Relaxed structures: TiN(001) on Mo2N(001) (anti-anatase structure)

The metal film is strained to fit the substrate, and the learned potential PET-MAD placed it. DFT then relaxed the substrate's upper half and the film's two nearest planes, with the rest of the film rigid.

The substrate's slab alone (48 Mo and 24 N atoms), relaxed in r2SCAN+rVV10:
72
Lattice="8.4955 0 0 0 8.4955 0 0 0 30.4523" pbc="T T F"
N -0.001 2.123 5.5
N 4.247 2.123 5.5
N -0.001 6.371 5.5
N 4.247 6.371 5.5
Mo 0.012 0.001 5.77
Mo 4.26 0.001 5.77
Mo 0.012 4.249 5.77
Mo 4.26 4.249 5.77
Mo 2.123 2.125 5.861
Mo 6.371 2.125 5.861
Mo 2.123 6.373 5.861
Mo 6.371 6.373 5.861
Mo 2.127 4.246 7.546
Mo 6.375 4.246 7.546
Mo 2.127 8.494 7.546
Mo 6.375 8.494 7.546
Mo 4.241 2.123 7.66
Mo 8.489 2.123 7.66
Mo 4.241 6.371 7.66
Mo 8.489 6.371 7.66
N -0.001 -0.001 7.765
N 4.247 -0.001 7.765
N -0.001 4.247 7.765
N 4.247 4.247 7.765
Mo 2.124 2.124 9.612
Mo 6.372 2.124 9.612
Mo 2.124 6.372 9.612
Mo 6.372 6.372 9.612
N 2.124 0 9.722
N 6.372 0 9.722
N 2.124 4.248 9.722
N 6.372 4.248 9.722
Mo 0 0 9.832
Mo 4.248 0 9.832
Mo 0 4.248 9.832
Mo 4.248 4.248 9.832
Mo 4.245 2.12 11.465
Mo 8.492 2.12 11.465
Mo 4.245 6.368 11.465
Mo 8.492 6.368 11.465
N 2.125 2.128 11.717
N 6.372 2.128 11.717
N 2.125 6.376 11.717
N 6.372 6.376 11.717
Mo 2.112 0.001 11.779
Mo 6.36 0.001 11.779
Mo 2.112 4.249 11.779
Mo 6.36 4.249 11.779
N 4.234 2.125 13.575
N 8.482 2.125 13.575
N 4.234 6.372 13.575
N 8.482 6.372 13.575
Mo 4.244 4.246 13.722
Mo 8.492 4.246 13.722
Mo 4.244 8.494 13.722
Mo 8.492 8.494 13.722
Mo 2.115 2.119 13.855
Mo 6.363 2.119 13.855
Mo 2.115 6.367 13.855
Mo 6.363 6.367 13.855
Mo 2.115 0.013 15.514
Mo 6.363 0.013 15.514
Mo 2.115 4.261 15.514
Mo 6.363 4.261 15.514
Mo 0 2.121 15.59
Mo 4.248 2.121 15.59
Mo 0 6.369 15.59
Mo 4.248 6.369 15.59
N 4.237 4.243 15.881
N 8.485 4.243 15.881
N 4.237 8.49 15.881
N 8.485 8.49 15.881

The strained film alone (36 N and 36 Ti atoms), relaxed in r2SCAN+rVV10:
72
Lattice="8.4955 0 0 0 8.4955 0 0 0 30.4523" pbc="T T F"
N 0.16 2.693 17.994
N 2.992 2.693 17.994
N 5.824 2.693 17.994
N 0.16 5.525 17.994
N 2.992 5.525 17.994
N 5.824 5.525 17.994
N 0.16 8.357 17.994
N 2.992 8.357 17.994
N 5.824 8.357 17.994
Ti 1.576 1.278 18.198
Ti 4.408 1.278 18.198
Ti 7.239 1.278 18.198
Ti 1.576 4.109 18.198
Ti 4.408 4.109 18.198
Ti 7.239 4.109 18.198
Ti 1.576 6.941 18.198
Ti 4.408 6.941 18.198
Ti 7.239 6.941 18.198
Ti 0.16 2.694 20.237
Ti 2.992 2.694 20.237
Ti 5.824 2.694 20.237
Ti 0.16 5.526 20.237
Ti 2.992 5.526 20.237
Ti 5.824 5.526 20.237
Ti 0.16 8.358 20.237
Ti 2.992 8.358 20.237
Ti 5.824 8.358 20.237
N 1.576 1.278 20.259
N 4.408 1.278 20.259
N 7.24 1.278 20.259
N 1.576 4.11 20.259
N 4.408 4.11 20.259
N 7.24 4.11 20.259
N 1.576 6.942 20.259
N 4.408 6.942 20.259
N 7.24 6.942 20.259
Ti 1.576 1.278 22.438
Ti 4.408 1.278 22.438
Ti 7.24 1.278 22.438
N 0.16 2.694 22.438
N 2.992 2.694 22.438
N 5.824 2.694 22.438
Ti 1.576 4.11 22.438
Ti 4.408 4.11 22.438
Ti 7.24 4.11 22.438
N 0.16 5.526 22.438
N 2.992 5.526 22.438
N 5.824 5.526 22.438
Ti 1.576 6.942 22.438
Ti 4.408 6.942 22.438
Ti 7.24 6.942 22.438
N 0.16 8.358 22.438
N 2.992 8.358 22.438
N 5.824 8.358 22.438
N 1.576 1.278 24.55
N 4.408 1.278 24.55
N 7.24 1.278 24.55
Ti 0.16 2.694 24.55
Ti 2.992 2.694 24.55
Ti 5.824 2.694 24.55
N 1.576 4.11 24.55
N 4.408 4.11 24.55
N 7.24 4.11 24.55
Ti 0.16 5.526 24.55
Ti 2.992 5.526 24.55
Ti 5.824 5.526 24.55
N 1.576 6.942 24.55
N 4.408 6.942 24.55
N 7.24 6.942 24.55
Ti 0.16 8.358 24.55
Ti 2.992 8.358 24.55
Ti 5.824 8.358 24.55
